Relaxed structures: P4/mmm BaNb4O6(001) on F-43m GaAs(110)

4 cells of BaNb4O6(001) on 3 of GaAs(110), with [110] along [001]; the film is strained by +1.4% and −4.5% in the plane and +1.3% along its normal. The learned potential PET-MAD placed the film on the substrate, for up to three pairs of terminations. DFT then relaxed up to 6 Å on each side of the interface, with the rest of the substrate held and the rest of the film rigid, and the same atoms of each slab alone.

The interface (36 As, 8 Ba, 36 Ga, 32 Nb and 48 O atoms), relaxed in r2SCAN+rVV10:
160
Lattice="0 5.6497 0 -11.9848 0 0 0 0 53.76" pbc="T T F"
As -7.998 1.229 7.112
As -4.003 1.229 7.112
As -0.008 1.229 7.112
Ga -9.995 2.421 7.781
Ga -6 2.421 7.781
Ga -2.005 2.421 7.781
Ga -7.991 0.015 9.265
Ga -3.996 0.015 9.265
Ga -0.001 0.015 9.265
As -9.99 4.246 9.365
As -5.995 4.246 9.365
As -2 4.246 9.365
As -7.991 1.387 11.331
As -3.996 1.387 11.331
As -0.001 1.387 11.331
Ga -9.987 2.811 11.363
Ga -5.992 2.811 11.363
Ga -1.998 2.811 11.363
Ga -7.99 0 13.345
Ga -3.995 0 13.345
Ga 0 0 13.345
As -9.987 4.237 13.345
As -5.992 4.237 13.345
As -1.997 4.237 13.345
As -7.99 1.412 15.342
As -3.995 1.412 15.342
As 0 1.412 15.342
Ga -9.987 2.825 15.342
Ga -5.992 2.825 15.342
Ga -1.997 2.825 15.342
Ga -7.99 0 17.339
Ga -3.995 0 17.339
Ga 0 0 17.339
As -9.987 4.237 17.339
As -5.992 4.237 17.339
As -1.997 4.237 17.339
As -7.99 1.412 19.337
As -3.995 1.412 19.337
As 0 1.412 19.337
Ga -9.987 2.825 19.337
Ga -5.992 2.825 19.337
Ga -1.997 2.825 19.337
Ga -7.99 0 21.334
Ga -3.995 0 21.334
Ga 0 0 21.334
As -9.987 4.237 21.334
As -5.992 4.237 21.334
As -1.997 4.237 21.334
As -7.99 1.412 23.332
As -3.995 1.412 23.332
As 0 1.412 23.332
Ga -9.987 2.825 23.332
Ga -5.992 2.825 23.332
Ga -1.997 2.825 23.332
Ga -3.994 0 25.347
As -9.986 4.236 25.305
Ga -7.975 5.623 25.295
Ga -0.013 5.622 25.294
As -5.98 4.206 25.367
As -2.009 4.207 25.365
As -11.973 1.435 27.267
As -7.997 1.436 27.269
Ga -9.985 2.859 27.318
As -3.993 1.331 27.41
Ga -5.956 2.785 27.399
Ga -2.03 2.785 27.396
Ga -11.929 5.273 28.828
Ga -8.04 5.275 28.831
As -1.941 4.122 29.448
As -9.984 4.037 29.496
As -6.044 4.123 29.451
Ga -3.993 5.625 29.511
Nb -9.986 0.843 32.096
Nb -3.993 0.857 32.103
O -11.507 2.244 32.075
O -8.463 2.244 32.075
O -5.468 2.24 32.113
O -2.516 2.24 32.113
Nb -6.926 3.66 32.055
Nb -1.06 3.66 32.055
O -11.515 5.081 32.083
O -8.455 5.08 32.083
O -5.468 5.09 32.157
O -2.516 5.09 32.157
Nb -11.469 2.233 34.129
Nb -8.5 2.234 34.128
Nb -11.471 5.075 34.123
Nb -8.498 5.075 34.122
O -6.994 0.83 34.224
O -0.99 0.83 34.224
Nb -5.514 2.253 34.188
Nb -2.471 2.253 34.188
O -3.992 3.648 34.235
O -9.984 3.656 34.189
Nb -5.503 5.057 34.188
Nb -2.482 5.057 34.188
Nb -9.984 0.828 36.218
Nb -3.992 0.837 36.232
Nb -6.992 3.654 36.221
Nb -0.993 3.654 36.221
O -11.477 2.241 36.29
O -8.491 2.241 36.29
O -5.493 2.244 36.326
O -2.491 2.244 36.326
O -11.477 5.065 36.289
O -8.492 5.065 36.289
O -5.495 5.072 36.328
O -2.489 5.072 36.328
O -9.986 0.826 38.319
Ba -6.987 0.826 38.319
O -3.993 0.826 38.319
Ba -0.995 0.826 38.319
Ba -9.983 3.651 38.319
O -6.989 3.651 38.319
Ba -3.991 3.651 38.319
O -0.997 3.651 38.319
O -11.483 2.239 40.346
O -8.487 2.239 40.348
O -5.491 2.239 40.346
O -2.494 2.239 40.348
O -11.483 5.064 40.348
O -8.487 5.064 40.346
O -5.49 5.064 40.348
O -2.494 5.064 40.346
Nb -9.985 0.826 40.424
Nb -3.992 0.826 40.424
Nb -6.989 3.65 40.424
Nb -0.996 3.65 40.424
O -6.991 0.825 42.493
O -0.998 0.825 42.493
Nb -11.48 2.235 42.464
Nb -8.482 2.243 42.464
Nb -5.487 2.235 42.464
Nb -2.49 2.243 42.464
O -9.987 3.65 42.493
O -3.994 3.65 42.493
Nb -11.478 5.067 42.464
Nb -8.483 5.06 42.464
Nb -5.486 5.067 42.464
Nb -2.491 5.06 42.464
Nb -9.986 0.828 44.528
Nb -3.994 0.828 44.528
Nb -6.99 3.653 44.528
Nb -0.997 3.653 44.528
O -11.483 2.24 44.607
O -8.489 2.24 44.606
O -5.491 2.24 44.607
O -2.497 2.24 44.606
O -11.486 5.064 44.606
O -8.487 5.065 44.607
O -5.493 5.064 44.606
O -2.495 5.065 44.607
Ba -6.983 0.83 46.506
Ba -0.99 0.83 46.506
Ba -9.979 3.655 46.506
Ba -3.986 3.655 46.506
O -9.999 0.824 46.593
O -4.006 0.824 46.593
O -7.002 3.648 46.593
O -1.01 3.648 46.593

The strained slab of P4/mmm BaNb4O6(001) alone (8 Ba, 32 Nb and 48 O atoms), relaxed in r2SCAN+rVV10:
88
Lattice="0 5.6497 0 -11.9848 0 0 0 0 28" pbc="T T F"
O -11.481 2.183 6.762
O -8.485 2.184 6.762
O -5.487 2.184 6.761
O -2.492 2.184 6.761
O -11.481 5.008 6.762
O -8.485 5.007 6.762
O -5.487 5.007 6.762
O -2.492 5.008 6.761
Nb -9.982 0.773 6.865
Nb -3.989 0.773 6.865
Nb -6.986 3.597 6.865
Nb -0.993 3.597 6.865
Nb -11.479 2.183 8.828
Nb -8.486 2.183 8.828
Nb -5.487 2.183 8.828
Nb -2.494 2.183 8.828
Nb -11.481 5.008 8.828
Nb -8.484 5.008 8.828
Nb -5.488 5.008 8.828
Nb -2.492 5.008 8.828
O -6.986 0.772 8.899
O -0.994 0.772 8.899
O -9.982 3.596 8.899
O -3.99 3.596 8.898
Nb -9.983 0.771 10.904
Nb -3.99 0.771 10.904
Nb -6.986 3.596 10.905
Nb -0.994 3.596 10.905
O -11.481 2.183 10.979
O -8.485 2.183 10.979
O -5.488 2.183 10.979
O -2.492 2.183 10.979
O -11.48 5.008 10.979
O -8.485 5.008 10.979
O -5.488 5.008 10.979
O -2.492 5.008 10.979
O -9.984 0.771 12.987
Ba -6.986 0.771 12.988
O -3.992 0.771 12.987
Ba -0.993 0.771 12.988
Ba -9.982 3.596 12.988
O -6.988 3.596 12.987
Ba -3.989 3.596 12.988
O -0.996 3.596 12.987
O -11.482 2.184 15.015
O -8.485 2.184 15.016
O -5.489 2.184 15.015
O -2.493 2.184 15.016
O -11.481 5.009 15.016
O -8.485 5.009 15.015
O -5.489 5.009 15.016
O -2.493 5.009 15.015
Nb -9.983 0.771 15.092
Nb -3.991 0.771 15.092
Nb -6.987 3.596 15.092
Nb -0.995 3.596 15.092
Nb -11.478 2.18 17.133
Nb -8.48 2.188 17.133
Nb -5.486 2.18 17.133
Nb -2.488 2.188 17.133
Nb -11.477 5.013 17.133
Nb -8.482 5.005 17.133
Nb -5.484 5.013 17.133
Nb -2.49 5.005 17.133
O -6.989 0.77 17.161
O -0.997 0.77 17.161
O -9.985 3.595 17.161
O -3.993 3.595 17.161
Nb -9.985 0.773 19.196
Nb -3.992 0.773 19.196
Nb -6.988 3.598 19.196
Nb -0.996 3.598 19.196
O -11.482 2.185 19.275
O -8.488 2.185 19.275
O -5.489 2.185 19.275
O -2.496 2.185 19.275
O -11.484 5.01 19.275
O -8.485 5.01 19.275
O -5.492 5.01 19.275
O -2.493 5.01 19.275
Ba -6.981 0.775 21.175
Ba -0.989 0.775 21.175
Ba -9.977 3.6 21.175
Ba -3.985 3.6 21.175
O -9.997 0.769 21.262
O -4.005 0.769 21.262
O -7.001 3.593 21.262
O -1.009 3.593 21.262

The interface (36 As, 8 Ba, 36 Ga, 32 Nb and 48 O atoms), relaxed in r2SCAN+rVV10:
160
Lattice="0 5.6497 0 -11.9848 0 0 0 0 53.76" pbc="T T F"
As -7.998 1.229 6.834
As -4.003 1.229 6.834
As -0.008 1.229 6.834
Ga -9.995 2.421 7.503
Ga -6 2.421 7.503
Ga -2.005 2.421 7.503
Ga -7.991 0.015 8.987
Ga -3.996 0.015 8.987
Ga -0.001 0.015 8.987
As -9.99 4.246 9.087
As -5.995 4.246 9.087
As -2 4.246 9.087
As -7.991 1.387 11.053
As -3.996 1.387 11.053
As -0.001 1.387 11.053
Ga -9.987 2.811 11.085
Ga -5.992 2.811 11.085
Ga -1.998 2.811 11.085
Ga -7.99 0 13.066
Ga -3.995 0 13.066
Ga 0 0 13.066
As -9.987 4.237 13.066
As -5.992 4.237 13.066
As -1.997 4.237 13.066
As -7.99 1.412 15.064
As -3.995 1.412 15.064
As 0 1.412 15.064
Ga -9.987 2.825 15.064
Ga -5.992 2.825 15.064
Ga -1.997 2.825 15.064
Ga -7.99 0 17.061
Ga -3.995 0 17.061
Ga 0 0 17.061
As -9.987 4.237 17.061
As -5.992 4.237 17.061
As -1.997 4.237 17.061
As -7.99 1.412 19.059
As -3.995 1.412 19.059
As 0 1.412 19.059
Ga -9.987 2.825 19.059
Ga -5.992 2.825 19.059
Ga -1.997 2.825 19.059
Ga -7.99 0 21.056
Ga -3.995 0 21.056
Ga 0 0 21.056
As -9.987 4.237 21.056
As -5.992 4.237 21.056
As -1.997 4.237 21.056
As -7.99 1.412 23.054
As -3.995 1.412 23.054
As 0 1.412 23.054
Ga -9.987 2.825 23.054
Ga -5.992 2.825 23.054
Ga -1.997 2.825 23.054
Ga -11.98 5.632 25.036
Ga -7.991 5.629 25.028
Ga -4 5.631 25.035
As -9.987 4.214 25.081
As -5.995 4.215 25.082
As -1.997 4.222 25.073
As -11.974 1.402 27.04
As -7.995 1.399 27.027
As -4.006 1.412 27.033
Ga -6.009 2.846 27.132
Ga -1.994 2.822 27.092
Ga -9.981 2.856 27.137
Ga -7.986 5.128 28.459
Ga -3.995 5.181 28.518
Ga -0.008 5.156 28.512
As -2.014 4.015 29.255
As -9.989 4.07 29.302
As -5.98 4.06 29.301
Ba -10.725 2.507 32.324
Ba -4.732 2.526 32.298
Ba -7.752 5.301 32.323
O -7.769 2.465 32.407
O -1.754 2.451 32.43
Ba -1.75 5.329 32.37
O -10.746 5.367 32.416
O -4.715 5.365 32.404
O -6.243 3.914 34.343
O -9.241 1.088 34.368
O -6.244 1.09 34.358
O -3.248 1.092 34.376
O -0.252 1.091 34.377
Nb -7.742 2.495 34.399
Nb -1.749 2.498 34.411
O -9.241 3.915 34.353
O -3.247 3.915 34.358
O -0.252 3.914 34.359
Nb -10.74 5.332 34.406
Nb -4.745 5.336 34.399
Nb -9.24 1.091 36.497
Nb -6.243 1.09 36.494
Nb -3.25 1.091 36.5
Nb -0.25 1.09 36.502
O -10.738 2.504 36.485
O -4.747 2.505 36.483
Nb -9.238 3.915 36.493
Nb -6.244 3.917 36.49
Nb -3.25 3.918 36.496
Nb -0.25 3.917 36.498
O -7.741 5.328 36.482
O -1.75 5.328 36.487
Nb -7.742 2.505 38.538
Nb -1.75 2.505 38.538
Nb -10.738 5.33 38.538
Nb -4.746 5.33 38.538
O -9.238 1.092 38.613
O -6.246 1.091 38.614
O -3.246 1.092 38.613
O -0.253 1.091 38.614
O -9.242 3.916 38.614
O -6.242 3.917 38.613
O -3.249 3.916 38.614
O -0.25 3.917 38.613
Ba -10.736 2.505 40.641
O -7.742 2.504 40.641
Ba -4.744 2.505 40.641
O -1.75 2.504 40.641
O -10.738 5.329 40.641
Ba -7.74 5.329 40.641
O -4.746 5.329 40.641
Ba -1.748 5.329 40.641
O -9.237 1.091 42.655
O -6.245 1.09 42.655
O -3.245 1.091 42.655
O -0.253 1.09 42.655
Nb -7.74 2.504 42.712
Nb -1.748 2.504 42.712
O -9.241 3.915 42.655
O -6.241 3.915 42.655
O -3.249 3.915 42.655
O -0.249 3.915 42.655
Nb -10.736 5.329 42.712
Nb -4.744 5.329 42.712
O -10.736 2.503 44.696
O -4.743 2.503 44.696
O -7.739 5.328 44.696
O -1.747 5.328 44.696
Nb -9.241 1.089 44.82
Nb -6.235 1.086 44.818
Nb -3.248 1.089 44.82
Nb -0.242 1.086 44.818
Nb -9.231 3.911 44.818
Nb -6.244 3.914 44.82
Nb -3.238 3.911 44.818
Nb -0.252 3.914 44.82
Nb -7.737 2.51 46.775
Nb -1.745 2.51 46.775
Nb -10.733 5.335 46.775
Nb -4.741 5.335 46.775
O -9.239 1.093 46.89
O -6.241 1.092 46.889
O -3.246 1.093 46.89
O -0.248 1.092 46.889
O -9.237 3.917 46.889
O -6.242 3.917 46.89
O -3.244 3.917 46.889
O -0.25 3.917 46.89

The strained slab of P4/mmm BaNb4O6(001) alone (8 Ba, 32 Nb and 48 O atoms), relaxed in r2SCAN+rVV10:
88
Lattice="0 5.6497 0 -11.9848 0 0 0 0 28" pbc="T T F"
O -7.747 2.518 6.742
O -1.755 2.519 6.742
O -10.743 5.345 6.741
O -4.751 5.344 6.741
Ba -10.731 2.522 6.846
Ba -4.739 2.523 6.847
Ba -7.734 5.348 6.846
Ba -1.743 5.347 6.847
O -9.24 1.108 8.733
O -6.243 1.109 8.733
O -3.247 1.108 8.733
O -0.251 1.109 8.734
O -9.239 3.934 8.733
O -6.243 3.933 8.733
O -3.247 3.933 8.733
O -0.251 3.933 8.733
Nb -7.741 2.521 8.809
Nb -1.749 2.521 8.809
Nb -10.738 5.346 8.809
Nb -4.745 5.346 8.809
Nb -9.241 1.107 10.871
Nb -6.242 1.108 10.872
Nb -3.248 1.107 10.872
Nb -0.249 1.108 10.872
O -10.738 2.521 10.859
O -4.745 2.521 10.859
Nb -9.24 3.934 10.872
Nb -6.243 3.934 10.871
Nb -3.248 3.934 10.872
Nb -0.25 3.934 10.871
O -7.741 5.346 10.86
O -1.749 5.346 10.859
Nb -7.741 2.521 12.91
Nb -1.749 2.521 12.91
Nb -10.737 5.346 12.91
Nb -4.745 5.346 12.91
O -9.237 1.108 12.985
O -6.245 1.107 12.986
O -3.245 1.108 12.985
O -0.252 1.107 12.986
O -9.241 3.932 12.986
O -6.241 3.933 12.985
O -3.248 3.932 12.986
O -0.249 3.933 12.985
Ba -10.735 2.521 15.014
O -7.741 2.521 15.013
Ba -4.743 2.521 15.014
O -1.749 2.521 15.013
O -10.738 5.346 15.013
Ba -7.739 5.346 15.014
O -4.745 5.346 15.013
Ba -1.746 5.346 15.014
O -9.236 1.107 17.027
O -6.244 1.107 17.027
O -3.244 1.107 17.027
O -0.252 1.107 17.027
O -9.24 3.932 17.027
O -6.24 3.932 17.027
O -3.248 3.932 17.027
O -0.248 3.932 17.027
Nb -7.739 2.52 17.084
Nb -1.747 2.52 17.084
Nb -10.736 5.345 17.084
Nb -4.743 5.345 17.084
O -10.735 2.519 19.068
O -4.742 2.519 19.068
O -7.739 5.344 19.068
O -1.746 5.344 19.068
Nb -9.24 1.105 19.192
Nb -6.234 1.102 19.19
Nb -3.247 1.105 19.192
Nb -0.241 1.102 19.19
Nb -9.23 3.927 19.19
Nb -6.243 3.93 19.192
Nb -3.237 3.927 19.19
Nb -0.251 3.93 19.192
Nb -7.736 2.526 21.147
Nb -1.744 2.526 21.147
Nb -10.732 5.351 21.147
Nb -4.74 5.351 21.147
O -9.238 1.109 21.262
O -6.24 1.108 21.261
O -3.245 1.109 21.262
O -0.247 1.108 21.261
O -9.236 3.933 21.261
O -6.241 3.934 21.262
O -3.243 3.933 21.261
O -0.249 3.934 21.262
